Relaxed surfaces of Te2Ba4Si (I-42d)

Miller indices refer to the conventional cell with roughly a = 10.4 Å, c = 10.4 Å. A slab's termination, or an adsorbate's site, needn't be the most stable one. Unless it was free, the lattice is the bulk crystal's, which may come from another functional.

A (112) slab (24 Ba, 6 Si and 12 Te atoms), relaxed in r2SCAN with the first 16 atoms held:
42
Lattice="8.9945 0 0 0 14.5594 0 0 0 28.6266" pbc="T T F"
Ba 4.407 11.809 12.176
Ba 8.904 13.67 12.176
Ba 3.077 1.788 12.369
Ba 7.574 9.132 12.369
Si 5.578 0 13.605
Si 1.081 10.92 13.605
Te 4.016 4.612 14.103
Te 8.513 6.308 14.103
Ba 7.301 2.751 14.275
Ba 2.804 8.169 14.275
Te 1.092 0.972 15.245
Te 5.589 9.948 15.245
Ba 3.032 12.707 15.6
Ba 7.529 12.772 15.6
Ba 1.304 4.529 16.451
Ba 5.802 6.39 16.451
Ba 7.189 4.454 8.153
Ba 2.114 1.959 8.262
Ba 6.04 8.987 8.361
Si 8.305 7.252 9.475
Si 4.401 3.498 9.574
Te 7.138 11.793 9.845
Te 2.655 13.607 9.818
Ba 1.252 10.173 9.958
Ba 5.916 0.61 10.128
Te 8.769 2.646 10.76
Ba 1.781 5.598 10.918
Te 4.077 8.371 11.031
Ba 6.137 5.541 11.485
Ba 4.464 1.864 16.696
Ba 0.01 9.136 17.042
Si 7.001 3.725 17.804
Si 2.52 7.098 17.912
Te 5.541 13.431 18.377
Ba 8.457 0.981 18.463
Ba 4.183 9.846 18.527
Te 1.16 12.159 18.552
Te 6.782 8 19.595
Te 2.279 2.621 19.652
Ba 4.633 5.234 19.757
Ba 0.105 5.571 19.774
Ba 3.12 14.047 20.391

A (001) slab (16 Ba, 4 Si and 8 Te atoms), relaxed in r2SCAN:
28
Lattice="10.295 0 0 0 10.295 0 0 0 26.3653" pbc="T T F"
Te 3.799 7.472 7.886
Ba 2.805 4.383 8.654
Ba 6.938 6.162 8.832
Ba 0.719 8.149 9.495
Si 10.069 5.107 9.614
Ba 9.551 2.044 9.973
Te 7.758 9.268 10.421
Te 2.496 1.227 10.465
Ba 4.414 8.383 11.095
Ba 5.691 1.865 11.704
Si 5.153 5.164 11.746
Ba 1.922 4.45 12.402
Ba 8.364 5.816 12.36
Te 1.258 7.743 13.01
Te 9.037 2.595 13.355
Ba 1.931 0.668 14.005
Ba 8.373 9.597 13.964
Si 5.142 0.016 14.62
Ba 4.604 7.012 14.661
Ba 5.881 3.235 15.27
Te 2.537 4.12 15.944
Te 7.799 6.375 15.901
Ba 0.744 7.191 16.392
Si 0.226 10.255 16.751
Ba 9.576 3.002 16.871
Ba 3.357 1.015 17.533
Ba 7.49 9.53 17.711
Te 6.496 2.325 18.479

A (112) slab (24 Ba, 6 Si and 12 Te atoms), relaxed in r2SCAN with the first 14 atoms held:
42
Lattice="8.9945 0 0 0 14.5594 0 0 0 27.7759" pbc="T T F"
Ba 7.51 4.529 12.176
Ba 3.012 6.39 12.176
Ba 1.682 1.852 12.369
Ba 6.179 9.067 12.369
Si 4.184 3.64 13.605
Si 8.681 7.28 13.605
Te 7.119 11.891 14.103
Te 2.622 13.588 14.103
Ba 5.906 0.889 14.275
Ba 1.409 10.03 14.275
Te 8.692 2.668 15.245
Te 4.195 8.252 15.245
Ba 6.134 5.428 15.6
Ba 1.637 5.492 15.6
Ba 1.296 11.775 7.982
Ba 5.794 13.704 7.982
Ba 0.526 1.717 8.227
Ba 5.023 9.202 8.227
Si 7.288 11.043 9.333
Si 2.791 14.436 9.333
Te 1.254 4.543 9.825
Te 5.751 6.376 9.825
Ba 4.442 3.023 10.132
Ba 8.939 7.897 10.132
Te 7.216 0.986 10.729
Te 2.719 9.934 10.729
Ba 4.687 12.718 11.444
Ba 0.189 12.761 11.444
Ba 4.425 11.719 16.419
Ba 8.923 13.76 16.419
Ba 3.059 1.937 17.053
Ba 7.556 8.982 17.053
Si 1.154 11.014 17.701
Si 5.651 14.465 17.701
Te 4.204 4.83 18.28
Te 8.701 6.089 18.28
Ba 7.269 2.865 18.653
Ba 2.772 8.054 18.653
Te 0.831 0.757 19.516
Te 5.328 10.162 19.516
Ba 7.67 12.591 19.702
Ba 3.173 12.888 19.702

A (101) slab (32 Ba, 8 Si and 16 Te atoms), relaxed in r2SCAN with the first 26 atoms held:
56
Lattice="8.9945 0 0 2.7892 16.8848 0 0 0 30.5468" pbc="T T F"
Ba 7.574 3.355 12.348
Ba 4.471 11.798 12.348
Si 1.081 5.523 12.508
Si 6.973 13.965 12.508
Ba 3.032 8.075 13.323
Ba 7.529 8.13 13.291
Ba 8.924 16.517 13.323
Ba 4.426 16.573 13.291
Te 5.589 5.515 14.414
Te 2.487 13.957 14.414
Ba 2.804 3.49 14.479
Ba 8.695 11.933 14.479
Te 8.513 1.798 15.273
Te 5.411 10.241 15.273
Te 4.016 0.336 16.132
Ba 8.969 5.465 16.068
Te 9.908 8.778 16.132
Ba 5.866 13.907 16.068
Ba 4.198 7.26 17.223
Ba 10.09 15.703 17.223
Ba 5.802 3.058 17.256
Ba 2.699 11.501 17.256
Si 2.476 4.549 18.038
Si 8.368 12.992 18.038
Ba 1.304 1.454 18.199
Ba 7.196 9.896 18.199
Te 2.44 6.233 8.006
Ba 3.37 9.449 8.727
Te 4.08 12.79 8.846
Ba 6.436 1.126 8.892
Te 7.174 4.278 8.943
Ba 1.398 3.354 9.796
Ba 8.751 7.153 9.833
Ba 7.17 11.464 9.927
Ba 5.397 15.692 9.865
Ba 4.509 5.698 10.608
Si 8.7 0.203 10.791
Si 5.632 8.852 10.868
Ba 10.427 13.949 10.858
Te 4.142 1.82 11.425
Te 10.092 10.321 11.433
Te 3.858 14.627 19.039
Te 6.965 6.202 19.172
Ba 7.237 16.271 19.644
Si 7.066 1.391 19.708
Si 3.916 10.019 19.749
Ba 1.373 7.797 20.003
Ba 5.951 12.381 20.617
Ba 4.492 3.845 20.737
Ba 10.48 12.17 20.659
Ba 9.299 4.02 20.761
Te 2.4 1.282 21.621
Ba 11.4 16.464 21.633
Te 8.167 9.992 21.689
Ba 5.348 8.064 21.842
Te 2.666 6.027 22.545

A (211) slab (24 Ba, 6 Si and 12 Te atoms), relaxed in r2SCAN with the first 16 atoms held:
42
Lattice="8.9945 0 0 0.3134 14.7484 0 0 0 28.0926" pbc="T T F"
Ba 3.896 1.479 11.751
Ba 5.669 6.382 12.121
Ba 1.38 13.723 12.139
Te 7.276 0.696 13.208
Te 2.957 4.381 13.351
Ba 1.171 7.301 13.739
Si 4.497 8.983 13.807
Te 8.984 10.889 13.843
Ba 5.604 12.541 13.918
Te 7.454 5.218 14.827
Si 3.103 14.498 14.862
Ba 0.839 2.367 15.432
Ba 5.336 2.399 15.488
Ba 2.775 10.924 15.869
Ba 6.999 8.791 15.972
Ba 8.771 13.694 16.341
Ba 7.397 6.124 8.228
Ba 2.73 14.076 8.153
Te 4.715 7.868 9.026
Te 0.308 12.004 9.179
Ba 7.338 0.308 9.535
Ba 2.621 4.997 9.592
Te 5.802 3.489 9.672
Si 1.297 1.677 9.85
Te 4.746 12.847 10.573
Si 9.045 7.008 10.741
Ba 2.51 9.701 10.809
Ba 7.103 9.881 10.844
Ba 8.621 3.702 11.723
Ba 4.198 6.328 16.217
Te 1.443 8.085 17.482
Te 6.087 11.618 17.68
Ba 8.611 5.169 18.026
Ba 4.353 14.534 17.994
Si 7.163 1.87 18.103
Te 2.647 3.173 18.283
Si 6.159 7.158 18.978
Te 1.68 12.4 19.23
Ba 3.965 9.426 19.425
Ba 8.27 9.661 19.539
Ba 0.455 0.989 19.926
Ba 5.399 4.085 19.916

A (103) slab (32 Ba, 8 Si and 16 Te atoms), relaxed in r2SCAN with the first 25 atoms held:
56
Lattice="10.295 0 0 5.1475 16.3211 0 0 0 29.5948" pbc="T T F"
Te 7.721 0.112 12.743
Si 5.148 4.275 12.715
Ba 1.939 5.071 12.938
Ba 8.357 10.492 12.884
Ba 4.467 13.188 12.953
Te 9.096 7.137 13.131
Ba 4.467 1.086 13.31
Ba 12.234 9.204 13.324
Ba 8.357 3.782 13.379
Si 5.148 10 13.548
Te 7.721 14.163 13.52
Ba 10.976 13.739 14.564
Te 1.199 2.267 14.797
Ba 5.828 7.116 15.03
Si 10.295 10.855 16.047
Te 2.574 6.692 16.075
Ba 8.357 0.751 16.216
Ba 4.467 3.447 16.285
Ba 7.086 11.651 16.271
Te 14.243 13.718 16.464
Ba 9.614 7.667 16.642
Ba 13.504 10.363 16.711
Ba 7.086 15.784 16.656
Si 5.148 0.259 16.88
Te 7.721 4.422 16.852
Ba 0.942 0.726 8.198
Te 6.481 5.431 8.306
Ba 9.578 6.587 9.508
Ba 3.455 4.153 9.576
Te 7.688 9.907 9.578
Te 4.141 0.489 9.651
Si 5.115 14.296 9.688
Ba 12.319 14.817 9.775
Ba 4.376 10.82 9.867
Ba 7.193 2.7 9.968
Ba 8.161 13.376 9.963
Si 10.476 3.321 10.339
Te 2.529 7.553 10.295
Ba 5.84 7.249 11.144
Te 11.507 12.092 11.505
Ba 0.706 0.49 11.805
Ba 10.98 4.025 17.787
Te 6.327 8.81 18.224
Ba 10.959 13.426 18.207
Si 10.262 1.169 19.406
Ba 6.981 1.931 19.353
Te 7.794 13.386 19.468
Ba 2.984 7.525 19.572
Ba 9.484 10.001 19.736
Ba 7.162 6.041 19.831
Ba 4.555 14.084 19.86
Ba 3.116 0.55 19.989
Si 10.251 6.591 19.96
Te 4.064 4.022 20.084
Te 12.775 11.148 20.146
Ba 11.1 3.951 21.495

A (312) slab (32 Ba, 8 Si and 16 Te atoms), relaxed in r2SCAN with the first 27 atoms held:
56
Lattice="8.9945 0 0 3.4161 22.4602 0 0 0 28.3034" pbc="T T F"
Ba 2.566 0.951 12.033
Te 4.665 14.802 12.138
Ba 8.98 20.602 12.089
Ba 2.502 7.338 12.64
Ba 4.21 18.526 12.591
Te 5.881 5.701 12.877
Si 1.395 3.823 13.2
Si 8.994 9.438 13.2
Ba 7.044 12.116 13.268
Ba 2.547 12.158 13.317
Ba 7.063 2.158 13.45
Ba 10.375 16.14 13.443
Te 12.265 21.677 13.617
Te 7.589 18.031 14.169
Ba 5.669 8.926 14.804
Te 4.351 0.317 14.909
Ba 8.667 6.116 14.86
Ba 3.896 4.041 15.363
Ba 5.604 15.313 15.412
Te 8.984 13.676 15.649
Si 4.497 11.797 15.972
Si 3.103 17.412 15.972
Ba 10.147 20.09 16.04
Ba 5.649 20.132 16.089
Ba 1.067 1.654 16.215
Ba 10.166 10.132 16.222
Te 2.957 7.192 16.389
Ba 7.674 22.451 8.243
Te 1.563 1.822 8.73
Te 1.156 6.946 9.425
Ba 2.749 15.625 9.48
Ba 11.936 21.586 9.846
Te 6.131 20.051 10.118
Ba 10.402 10.313 10.187
Ba 8.481 3.912 10.341
Ba 3.745 4.08 10.412
Si 5.895 1.396 10.512
Ba 7.637 16.877 10.685
Si 10.601 18.237 10.662
Te 9.305 13.638 10.797
Ba 7.24 8.046 10.928
Te 4.546 10.029 11.495
Te 7.3 3.669 16.928
Ba 2.855 14.246 17.528
Te 7.628 8.249 17.84
Ba 8.524 17.146 17.815
Ba 6.758 11.948 18.034
Ba 5.519 0.763 18.125
Te 12.129 21.627 18.323
Si 3.083 3.077 18.585
Ba 0.872 5.37 18.627
Ba 5.174 5.644 18.66
Si 7.429 20.114 18.657
Te 5.929 15.133 19.022
Ba 4.437 18.297 19.045
Ba 2.329 0.137 20.09

A (332) slab (40 Ba, 10 Si and 20 Te atoms), relaxed in r2SCAN with the first 30 atoms held:
70
Lattice="14.5594 0 0 0 17.44 0 0 0 28.3525" pbc="T T F"
Te 13.588 4.248 12.077
Te 4.612 12.968 12.077
Ba 9.067 0.298 12.31
Ba 9.132 9.018 12.31
Si 3.64 2.643 12.409
Si 0 11.363 12.409
Ba 13.67 7.763 12.793
Ba 4.529 16.483 12.793
Ba 5.492 5.84 12.899
Ba 12.707 14.56 12.899
Ba 0.889 1.47 13.837
Te 8.252 3.437 13.843
Ba 2.751 10.19 13.837
Te 9.948 12.157 13.843
Te 11.891 0.329 14.282
Te 6.308 9.049 14.282
Ba 1.788 5.098 14.515
Ba 1.852 13.818 14.515
Si 10.92 7.443 14.614
Si 7.28 16.163 14.614
Ba 11.809 3.843 14.998
Ba 6.39 12.563 14.998
Ba 5.428 1.921 15.104
Ba 12.772 10.641 15.104
Ba 8.169 6.271 16.042
Te 0.972 8.238 16.048
Ba 10.03 14.991 16.042
Te 2.668 16.958 16.048
Te 4.612 5.129 16.487
Te 13.588 13.849 16.487
Ba 8.911 8.037 8.189
Ba 9.289 16.757 8.189
Te 10.011 2.34 9.498
Te 8.189 11.06 9.498
Te 11.695 8.196 9.982
Te 6.504 16.916 9.982
Ba 6.567 2.99 10.407
Ba 2.009 4.392 10.403
Si 7.26 6.549 10.382
Ba 11.632 11.71 10.407
Ba 1.631 13.112 10.403
Si 10.939 15.269 10.382
Ba 12.739 0.532 10.651
Ba 5.46 9.252 10.651
Ba 10.184 5.27 11.35
Ba 8.016 13.99 11.35
Te 2.591 7.384 11.848
Te 1.049 16.104 11.848
Ba 9.028 1.204 16.596
Ba 9.171 9.924 16.596
Si 14.309 3.269 17.025
Ba 4.412 8.551 17.034
Si 3.89 11.989 17.025
Ba 13.788 17.271 17.034
Ba 12.811 6.739 17.33
Ba 5.388 15.459 17.33
Ba 2.697 2.498 17.96
Ba 0.943 11.218 17.96
Te 9.948 4.684 18.599
Te 8.251 13.404 18.599
Te 6.113 1.361 18.797
Si 7.144 8.235 18.841
Te 12.086 10.081 18.797
Si 11.055 16.955 18.841
Ba 6.545 5 19.283
Ba 11.654 13.72 19.283
Ba 12.324 2.481 19.503
Ba 5.875 11.201 19.503
Ba 9.84 7.815 20.191
Ba 8.36 16.535 20.191
